Relaxed surfaces of Ag3Ge10Au3P12 (R3m)

Miller indices refer to the conventional cell with roughly a = 14.6 Å, c = 8.9 Å. A slab's termination, or an adsorbate's site, needn't be the most stable one. Unless it was free, the lattice is the bulk crystal's, which may come from another functional.

A (21-31) slab (9 Ag, 9 Au, 30 Ge and 36 P atoms), relaxed in r2SCAN+rVV10 with the first 28 atoms held:
84
Lattice="8.9907 0 0 0.0888 14.5907 0 0 0 26.4507" pbc="T T F"
P 8.156 3.714 11.433
Ge 1.485 3.685 11.526
P 8.344 10.894 11.521
Au 0.768 7.335 11.646
Ge 1.668 10.98 11.624
P 8.413 14.507 11.614
Au 1.738 0.034 12.361
Ge 7.837 8.704 12.444
Ag 7.232 5.844 12.497
Ge 7.443 1.835 12.594
P 5.173 1.947 12.805
P 5.219 12.625 12.832
Ge 7.538 12.692 12.761
Au 4.764 4.288 13.405
Ge 4.818 10.311 13.381
Ge 4.671 6.773 13.559
P 2.36 3.58 13.67
P 2.279 7.194 13.657
P 2.537 10.989 13.777
Ag 4.205 0.009 14.162
Ge 1.644 1.392 14.447
P 8.243 1.684 14.765
P 8.344 8.979 14.805
Ge 1.668 9.111 14.829
Ge 1.479 5.379 14.857
P 8.2 5.617 14.852
P 8.31 12.912 14.898
Ag 1.864 13.118 15.018
P 1.61 11.101 7.008
Ge 4.221 2.559 7.299
P 2.102 3.517 7.256
P 2.597 7.294 7.33
Ge 3.578 12.099 7.384
Au 3.538 0.088 7.73
P 8.183 5.474 8.215
P 8.025 8.996 8.283
Ge 1.345 9.133 8.257
Ge 1.389 1.54 8.386
Ge 1.525 5.484 8.419
Ag 1.096 13.271 8.375
Au 4.607 7.294 8.633
Ge 7.836 3.345 9.093
P 5.047 11.022 9.083
P 5.407 3.607 9.2
Au 7.487 11.131 9.338
Ge 7.721 13.698 9.446
P 5.412 14.517 9.417
Ag 7.352 7.206 9.906
Ge 4.606 9.023 10.421
P 2.155 9.061 10.479
P 2.307 1.737 10.612
Ge 4.657 1.873 10.567
P 2.253 5.638 10.627
Ge 4.521 12.713 10.601
P 2.237 12.97 10.674
Ag 4.797 5.512 10.84
P 5.198 7.229 15.788
Ge 7.525 10.942 15.777
P 5.194 10.959 15.754
Ge 7.675 3.638 15.89
P 5.317 3.655 15.89
Au 7.335 0.017 16.254
Au 7.562 7.329 16.348
Ge 4.558 1.445 16.734
Ge 1.916 1.776 16.955
Ge 4.467 9.078 16.975
Ag 3.985 13.017 16.983
P 2.113 5.262 17.094
Ge 4.418 5.5 17.115
P 2.176 9.35 17.112
Au 1.53 11.642 17.424
Ge 1.327 14.093 17.761
P 8.849 3.211 17.893
Ag 0.931 7.322 17.852
P 8.132 11.052 18.004
Ge 7.457 1.398 18.348
Ge 7.1 13.174 18.315
Ge 7.522 8.707 18.412
Ag 7.685 5.446 18.47
P 5.201 1.357 19.045
P 5.381 6.205 19.136
P 5.279 8.425 19.161
P 5.023 13.766 19.192
P 8.774 14.356 19.549

A (21-31) slab (9 Ag, 9 Au, 30 Ge and 36 P atoms), relaxed in r2SCAN+rVV10 with the first 28 atoms held:
84
Lattice="8.9907 0 0 0.0888 14.5907 0 0 0 26.5496" pbc="T T F"
Ge 7.756 3.052 11.433
Au 7.791 11.62 11.457
Ge 7.697 14.105 11.611
P 5.387 10.912 11.722
P 5.306 14.526 11.709
P 5.475 3.73 11.828
Ag 7.232 7.341 12.214
Ge 4.671 8.724 12.499
P 2.279 9.016 12.817
P 2.291 1.72 12.857
Ge 4.606 1.852 12.881
P 2.256 5.653 12.95
Ge 4.505 12.711 12.909
P 2.235 12.949 12.904
Ag 4.802 5.859 13.07
P 8.156 3.714 13.718
Ge 1.485 3.685 13.811
P 8.344 10.894 13.806
Au 0.768 7.335 13.931
Ge 1.668 10.98 13.908
P 8.413 14.507 13.899
Au 1.738 0.034 14.645
Ge 7.837 8.704 14.729
Ag 7.232 5.844 14.782
Ge 7.443 1.835 14.879
Ge 7.538 12.692 15.046
P 5.173 1.947 15.089
P 5.219 12.625 15.117
P 7.782 3.661 6.988
P 8.349 7.299 7.319
Ge 1.804 7.424 7.344
P 8.385 11.019 7.321
Ge 1.34 9.966 7.689
P 4.671 1.971 8.039
Au 0.882 3.503 7.959
Ge 6.941 1.847 8.171
P 5.387 13.036 8.448
Ge 7.448 5.486 8.477
P 5.163 5.794 8.507
P 5.258 9.091 8.53
Ge 7.571 9.15 8.507
Ag 7.806 12.854 8.938
Ge 4.668 11.117 9.506
P 2.301 11.161 9.473
Au 4.177 0.222 9.63
Ge 4.678 3.823 9.561
P 2.375 3.64 9.686
P 2.367 7.315 9.738
Ag 8.672 1.076 9.843
Au 4.781 7.441 10.318
Ge 2.143 1.422 10.503
Ag 1.201 13.157 10.572
Ge 1.484 9.262 10.675
P 8.117 5.356 10.776
Ge 1.448 5.461 10.812
P 8.183 9.282 10.769
Ge 4.916 10.265 15.726
Au 4.688 4.194 15.803
Ge 4.782 6.725 15.796
P 2.395 7.169 15.776
P 2.201 3.653 16.004
P 2.587 10.826 16.111
Ag 4.121 0.006 16.179
Ge 1.652 1.477 16.729
Ag 1.732 13.004 16.898
P 8.346 2.079 17.071
Ge 1.332 5.586 17.097
P 8.413 8.744 17.066
Ge 1.778 8.878 17.148
P 8.277 12.648 17.26
Au 7.97 6.261 17.519
Au 7.258 0.126 17.975
P 5.721 6.971 18.052
P 5.338 10.643 18.058
Ge 4.325 5.156 18.229
P 8.232 3.86 18.276
P 4.686 2.837 18.418
Ag 4.825 13.118 18.367
Ge 3.268 0.995 18.581
Ge 7.684 10.626 18.553
P 2.36 5.975 19.202
Ge 6.745 2.268 19.341
P 2.508 8.192 19.283
Ge 4.917 8.741 19.521

A (02-21) slab (6 Ag, 6 Au, 20 Ge and 24 P atoms), relaxed in r2SCAN+rVV10 with the first 26 atoms held:
56
Lattice="10.356 0 0 -0.0771 10.3557 0 0 0 24.0838" pbc="T T F"
Ag 8.309 0.048 10.249
Ge 7.695 5.29 10.193
Ge 5.232 7.734 10.193
Ag -0.014 8.31 10.249
Ge 5.151 2.556 10.313
Ge 2.517 5.17 10.313
P 8.945 3.844 11.506
P 3.778 8.973 11.506
P 6.629 1.405 11.616
P 1.355 6.639 11.616
P 3.777 3.805 11.706
P 6.533 6.582 11.673
Ge 2.145 2.161 12.378
Au 8.181 8.242 12.407
Ge 9.931 10.005 12.596
Ge 5.151 0.093 12.757
Ge 0.054 5.151 12.757
Au 7.338 3.058 13.281
Ag 5.164 5.203 13.333
Au 3.003 7.361 13.281
P 3.777 1.477 14.017
P 1.449 3.788 14.017
P 8.956 6.455 14.006
P 6.388 9.003 14.006
P 8.945 1.277 14.055
P 1.21 8.954 14.055
Ge 7.162 7.216 7.137
Ge 5.138 5.177 7.378
Ge 9.731 4.552 7.544
Ge 4.479 9.765 7.544
Au 3.341 3.366 7.632
Au 8.512 2.405 8.501
Au 2.342 8.53 8.501
Ag 0.229 0.231 8.612
P 3.95 1.32 8.731
P 1.29 3.96 8.731
P 8.94 6.547 8.671
P 6.481 8.988 8.671
P 6.475 3.818 8.88
P 3.769 6.503 8.88
Ge 2.412 0.113 10.154
Ge 0.095 2.413 10.154
Ge 7.57 4.742 15.008
Ge 4.686 7.605 15.008
Ag 5.412 2.77 15.27
Ag 2.73 5.433 15.27
Ge 10.307 2.485 15.446
Ge 2.408 10.325 15.446
Ge 7.763 0.119 15.612
Ge 0.061 7.764 15.612
P 8.646 3.56 16.8
P 3.495 8.672 16.8
P 0.782 0.787 16.94
P 7.082 1.993 16.945
P 1.94 7.096 16.945
P 9.455 9.526 16.95

A (10-11) slab (12 Ag, 12 Au, 40 Ge and 48 P atoms), relaxed in r2SCAN+rVV10 with the first 44 atoms held:
112
Lattice="10.356 0 0 0 14.6999 0 0 0 28.9988" pbc="T T F"
Au 3.018 0 11.472
Au 8.195 7.35 11.472
P 8.907 0 12.509
P 3.729 7.35 12.509
Ge 10.302 1.855 12.575
Ge 5.124 5.495 12.575
Ge 5.124 9.205 12.575
Ge 10.302 12.845 12.575
P 3.823 3.635 12.813
P 9.001 3.715 12.813
P 9.001 10.985 12.813
P 3.823 11.065 12.813
Ag 5.192 1.486 13.02
Ag 0.014 5.864 13.02
Ag 0.014 8.836 13.02
Ag 5.192 13.214 13.02
Ge 2.855 0 13.958
Ge 8.033 7.35 13.958
P 1.4 1.901 14.38
P 6.578 5.449 14.38
P 6.578 9.251 14.38
P 1.4 12.799 14.38
Ag 7.302 0 14.495
Au 7.353 3.054 14.504
Au 2.175 4.296 14.504
Ag 2.124 7.35 14.495
Au 2.175 10.404 14.504
Au 7.353 11.646 14.504
Ge 5.603 1.936 15.88
Ge 0.425 5.414 15.88
Ge 0.425 9.286 15.88
Ge 5.603 12.764 15.88
P 9.146 3.64 16.175
P 3.968 3.71 16.175
P 3.968 10.99 16.175
P 9.146 11.06 16.175
Ge 0.104 1.735 16.307
Ge 5.282 5.615 16.307
Ge 5.282 9.085 16.307
Ge 0.104 12.965 16.307
P 8.982 0 16.421
P 3.804 7.35 16.421
Ge 3.11 0 17.494
Ge 8.288 7.35 17.494
Au 7.126 3.033 7.809
Au 2.02 4.32 7.828
Ag 1.681 14.617 7.99
Ge 0.634 2.229 8.507
Ge 5.802 5.218 8.463
Ge 5.425 12.717 8.564
Ge 5.248 1.706 8.706
Ge 0.121 5.608 8.737
Ge 4.95 8.756 8.846
P 3.796 10.902 8.76
P 8.873 11.057 8.788
P 9.117 3.661 8.906
P 8.886 7.34 8.889
P 3.988 3.702 8.959
Ge 10.088 13.203 8.962
P 3.884 14.525 9.055
Ge 10.08 9.174 9.348
Ge 2.917 7.485 10.308
Ge 8.051 14.487 10.34
P 6.491 1.595 10.784
P 1.445 1.87 10.769
P 6.639 5.494 10.759
P 1.308 5.748 10.823
P 6.528 9.078 10.765
Ge 2.692 11.038 10.765
Ge 7.737 11.076 10.849
P 6.358 12.921 10.81
P 1.348 12.958 10.78
Ge 7.84 3.506 10.864
Ge 2.663 3.835 10.879
P 1.363 9.138 10.958
P 1.53 1.651 18.122
P 6.45 1.95 18.076
Ge 2.712 3.633 18.136
Ge 7.892 3.729 18.14
P 1.236 5.392 18.099
P 6.7 5.71 18.142
P 1.43 9.286 18.131
P 6.686 8.98 18.186
Ge 7.97 10.918 18.208
Ge 2.799 11.162 18.229
P 6.556 12.771 18.164
P 1.48 13.072 18.195
Au 7.899 0.036 18.535
Au 2.719 7.279 18.537
Ag 10.162 1.276 19.802
P 9.008 7.219 19.849
P 3.767 0.163 19.88
Ag 5.007 6.077 19.869
Ag 4.792 8.801 19.882
Ag 9.988 13.225 19.888
Ge 5.163 2.062 20.075
Ge 10.334 5.224 20.139
Ge 0.155 8.987 20.098
Ge 5.209 13.064 20.123
P 8.822 3.288 20.222
P 3.694 4.023 20.198
P 9.17 10.893 20.219
P 3.975 11.122 20.219
Ag 7.409 8.928 20.946
Ge 7.789 0.233 21.015
Ge 2.647 7.035 21.026
P 7.112 2.473 21.529
P 1.991 4.795 21.532
Au 2.434 10.246 21.647
Au 7.549 11.671 21.648
P 1.085 8.419 22.158
P 6.238 13.542 22.151

A (10-10) slab (9 Ag, 9 Au, 30 Ge and 36 P atoms), relaxed in r2SCAN+rVV10 with the first 28 atoms held:
84
Lattice="8.9015 0 0 0 14.6999 0 0 0 26.3255" pbc="T T F"
Ag 1.85 5.864 11.444
Ag 1.85 8.836 11.444
P 8.204 5.71 11.532
P 8.204 8.99 11.532
P 8.105 1.809 11.59
P 8.105 12.891 11.59
Ge 1.525 1.855 11.754
Ge 1.525 12.845 11.754
P 2.466 3.715 12.684
P 2.466 10.985 12.684
Ge 3.958 7.35 12.821
P 2.269 0 12.935
Ag 4.817 0 13.113
Au 4.795 3.054 13.065
Au 4.795 11.646 13.065
Ge 6.925 1.936 13.711
Ge 7.459 5.615 13.729
Ge 7.459 9.085 13.729
Ge 6.925 12.764 13.711
P 5.137 5.449 13.771
P 5.137 9.251 13.771
Au 1.828 7.35 14.112
Ge 0.775 0 14.829
Ge 1.525 3.59 14.76
Ge 1.525 11.11 14.76
P 8.105 3.71 14.882
P 8.4 7.35 14.875
P 8.105 10.99 14.882
Ge 7.187 5.668 7.114
Ge 7.187 9.032 7.114
P 5.144 1.069 7.2
P 5.144 13.631 7.2
Ag 7.558 1.448 7.706
Ag 7.558 13.252 7.706
P 4.944 6.266 7.955
P 4.944 8.434 7.955
P 8.185 3.783 8.263
P 8.185 10.917 8.263
Ge 0.895 0 8.54
P 8.092 7.35 8.527
Au 1.596 4.295 8.952
Ag 1.594 7.35 9.007
Au 1.596 10.405 8.952
Ge 4.459 1.641 9.403
Ge 4.459 13.059 9.403
P 2.11 1.903 9.468
P 2.11 12.797 9.468
Ge 3.759 5.361 9.698
Ge 3.759 9.339 9.698
Au 7.736 0 10.086
Ge 7.448 3.779 10.439
Ge 7.448 10.92 10.439
Ge 6.788 7.35 10.547
P 5.106 3.561 10.557
P 5.106 11.139 10.557
P 5.326 0 10.72
Ag 4.721 1.648 15.538
Ag 4.721 13.052 15.538
P 2.175 5.536 15.814
P 2.175 9.164 15.814
P 2.202 1.671 15.863
P 2.202 13.029 15.863
Ge 4.534 5.45 16.029
Ge 4.534 9.25 16.029
P 5.341 7.35 17.133
Au 7.581 3.696 17.199
Au 7.581 11.003 17.199
P 5.141 3.626 17.29
P 5.141 11.074 17.29
Ag 7.984 7.35 17.374
Ge 7.238 0 17.737
Ge 0.709 5.202 17.739
Ge 0.709 9.498 17.739
Au 4.797 0 17.881
Ge 1.619 1.768 18.175
Ge 1.619 12.932 18.175
P 8.223 1.868 18.639
P 8.223 12.832 18.639
Ge 3.573 7.35 18.683
Ge 4.083 4.76 19.105
Ge 4.083 9.94 19.105
P 2.796 0 19.162
P 1.943 3.853 19.264
P 1.943 10.847 19.264

A (11-20) slab (6 Ag, 6 Au, 20 Ge and 24 P atoms), relaxed in r2SCAN+rVV10 with the first 22 atoms held:
56
Lattice="8.9015 0 0 2.9672 8.487 0 0 0 29.1802" pbc="T T F"
Ag 4.817 3.385 12.401
P 2.269 3.297 12.555
Ge 1.525 1.1 12.65
P 8.105 7.483 12.724
P 8.105 1.057 12.816
Ge 10.426 7.318 12.77
Ge 6.925 5.361 12.851
Au 4.795 6.007 13.969
P 5.433 2.145 14.55
Ge 1.525 4.313 14.505
P 8.105 4.19 14.625
P 2.466 6.388 14.63
P 5.137 8.434 14.555
Ge 4.492 0.069 14.675
Au 7.762 1.763 15.211
Ge 0.991 1.118 16.329
Ge 4.492 3.075 16.41
P 5.137 5.301 16.364
P 2.17 3.239 16.456
Ge 7.459 5.343 16.53
P 8.204 7.54 16.625
Ag 10.752 7.629 16.779
P 2.493 6.128 7.272
Ge 9.918 4.383 7.533
P 6.401 8.082 7.65
Au 4.701 6.422 8.059
P 8.316 1.118 8.73
Ge 10.271 7.496 8.768
Ge 1.804 0.883 9.049
P 2.465 3.17 8.962
P 7.841 7.578 9.218
Ag 4.854 3.812 9.531
Ge 7.372 4.416 10.536
Ge 7.231 1.89 10.742
Ge 10.016 4.252 10.691
P 11.074 6.353 10.742
Au 4.926 0.963 10.845
P 2.638 0.024 11.004
Ag 4.656 6.193 11.113
Ag 7.623 1.949 18.067
P 8.573 4.268 18.176
Au 1.959 5.207 18.335
P 5.14 2.11 18.438
Ge 4.263 6.133 18.438
Ge 4.082 0.008 18.489
Ge 1.438 0.173 18.644
Ag 10.788 8.056 19.649
P 1.907 3.334 19.962
Ge 7.738 5.127 20.131
P 8.399 7.414 20.218
Ge 4.336 3.253 20.413
P 5.349 5.361 20.45
Au 7.668 2.178 21.122
P 9.368 3.838 21.53
Ge 3.984 0.139 21.647
P 5.46 1.884 21.909

A (40-41) slab (12 Ag, 12 Au, 40 Ge and 48 P atoms), relaxed in r2SCAN+rVV10 with the first 33 atoms held:
112
Lattice="14.5909 0 0 7.186 12.6987 0 0 0 27.0631" pbc="T T F"
Ge 12.711 3.256 11.225
Ge 9.094 9.459 11.225
Ag 8.703 3.354 11.46
Ag 7.206 5.922 11.46
Au 21.733 12.673 11.936
P 10.827 6.314 13.194
P 7.383 0.011 13.325
P 3.646 6.42 13.325
P 10.996 0.104 13.372
P 14.624 6.434 13.428
P 16.165 9.426 13.431
P 5.506 9.519 13.372
P 12.802 9.559 13.428
P 3.587 0.193 13.515
P 1.934 3.027 13.515
P 12.612 3.054 13.496
P 8.869 9.473 13.496
Ge 4.251 2.479 13.904
Au 10.274 2.455 13.921
Ag 8.703 5.075 13.884
Au 7.196 7.732 13.921
Ge 20.375 11.881 13.869
Ge 7.79 2.301 14.03
Ge 5.839 5.646 14.03
Ge 12.711 5.265 14.055
Ge 10.842 8.47 14.055
Ge 16.444 5.237 14.222
Ge 18.137 8.568 14.193
Ge 16.389 11.566 14.193
Ge 12.656 11.732 14.222
Ag 14.556 1.7 14.457
Ag 8.648 11.831 14.457
Au 14.492 8.451 14.933
P 3.602 2.1 6.792
P 16.89 5.971 6.872
P 17.964 7.991 6.934
P 15.802 11.699 6.934
P 13.515 11.759 6.872
P 11.138 2.096 7.189
P 7.31 8.662 7.189
P 7.38 2.393 7.281
P 5.717 5.245 7.281
P 8.84 5.155 7.313
Au 14.608 6.034 7.391
Au 12.445 9.742 7.391
P 12.314 5.988 7.483
P 11.276 7.768 7.483
Ge 5.501 1.116 7.8
Ge 3.681 4.238 7.8
Ge 9.127 1.09 8.028
Ge 5.444 7.407 8.028
Ag 1.792 1.045 8.066
Ge 13.253 1.147 8.113
Ge 17.535 10.225 8.063
Ge 7.525 10.97 8.113
Ge 10.79 4.246 8.155
Ge 9.01 7.3 8.155
Au 7.237 4.22 8.947
Ag 16.326 7.703 8.858
Ag 14.745 10.415 8.858
P 5.427 1.058 10.164
P 3.594 4.202 10.164
P 14.583 4.253 10.16
P 10.883 10.597 10.16
P 8.975 1.085 10.353
P 5.364 7.276 10.353
P 17.898 10.437 10.445
P 1.593 0.929 10.482
P 12.836 1.047 10.453
P 10.818 4.405 10.507
P 9.161 7.245 10.507
P 7.233 10.656 10.453
Ge 5.788 3.375 10.738
Ge 11.476 6.692 10.909
Au 17.799 6.432 10.98
Au 14.364 12.323 10.98
Ge 15.307 6.346 11.104
Ag 15.715 9.164 11.06
Ge 19.918 9.451 11.05
Ge 13.062 10.196 11.104
Ge 18.035 12.681 11.05
Ge 3.585 0.033 11.157
Ge 1.794 3.104 11.157
P 3.787 2.208 16.171
Ge 20.856 12.162 16.226
P 10.938 2.236 16.345
P 9.119 5.318 16.311
P 7.333 8.418 16.345
P 7.679 1.866 16.412
P 12.765 5.241 16.415
P 5.406 5.764 16.412
P 10.848 8.528 16.415
P 18.049 9.138 16.487
P 16.842 11.208 16.487
Ag 1.667 0.972 16.573
P 16.297 5.16 16.593
Ge 12.999 7.58 16.632
P 12.517 11.642 16.593
Au 14.615 3.515 16.745
Au 10.257 10.989 16.745
Ag 16.261 7.557 16.873
Ag 14.585 10.43 16.873
Au 7.109 4.145 17.001
Ge 13.065 1.661 17.063
Ge 7.88 10.552 17.063
Ge 5.594 1.18 17.23
Ge 3.782 4.287 17.23
Ge 10.834 4.319 17.558
Ge 9.094 7.302 17.558
Ge 9.537 0.815 17.668
Ge 5.406 7.899 17.668
Ge 5.551 3.237 18.816
